Relaxed structures: Fm-3m HgF2(111) on P-3m1 SnSe2(0001)

1 cell of HgF2(111) on 1 of SnSe2(0001), with [1-10] along [11-20]; the film is strained by −2.1% and −2.1% in the plane and +3.6% along its normal. The learned potential PET-MAD placed the film on the substrate, for up to three pairs of terminations. DFT then relaxed up to 6 Å on each side of the interface, with the rest of the substrate held and the rest of the film rigid, and the same atoms of each slab alone.

The interface (14 F, 7 Hg, 8 Se and 4 Sn atoms), relaxed in r2SCAN+rVV10:
33
Lattice="3.8345 0 0 -1.9172 3.3208 0 0 0 60.48" pbc="T T F"
Se 1.925 1.112 7.411
Sn 0.008 0.003 8.979
Se 0.005 2.217 10.552
Se 1.917 1.107 13.585
Sn 0 0 15.161
Se 0 2.214 16.736
Se 1.917 1.107 19.806
Sn 0 0 21.381
Se 0 2.214 22.957
Se 1.873 3.166 26.124
Sn -0.046 2.059 27.699
Se 1.869 0.95 29.258
F -0.07 2.007 31.524
Hg 1.845 0.894 32.365
F 1.843 3.105 33.196
F 1.84 0.883 34.809
Hg 1.838 3.093 35.653
F -0.081 1.984 36.482
F 1.836 3.089 38.1
Hg -0.081 1.982 38.938
F 1.836 0.875 39.774
F -0.081 1.982 41.414
Hg 1.836 0.875 42.251
F 1.836 3.089 43.088
F 1.836 0.875 44.728
Hg 1.836 3.089 45.565
F -0.081 1.982 46.401
F 1.836 3.089 48.041
Hg -0.083 1.981 48.88
F 1.835 0.877 49.698
F -0.082 1.985 51.358
Hg 1.833 0.878 52.205
F 1.833 3.094 53.02

The strained slab of Fm-3m HgF2(111) alone (14 F and 7 Hg atoms), relaxed in r2SCAN+rVV10:
21
Lattice="3.8345 0 0 -1.9172 3.3208 0 0 0 34.56" pbc="T T F"
F -0.092 1.956 6.545
Hg 1.825 0.849 7.364
F 1.825 3.062 8.194
F 1.826 0.848 9.829
Hg 1.826 3.062 10.667
F -0.091 1.955 11.499
F 1.827 3.061 13.123
Hg -0.09 1.954 13.96
F 1.827 0.848 14.796
F -0.09 1.954 16.437
Hg 1.827 0.847 17.274
F 1.827 3.062 18.11
F 1.827 0.847 19.75
Hg 1.827 3.061 20.587
F -0.09 1.955 21.424
F 1.827 3.061 23.064
Hg -0.092 1.953 23.903
F 1.826 0.849 24.72
F -0.091 1.957 26.381
Hg 1.824 0.85 27.227
F 1.824 3.066 28.043
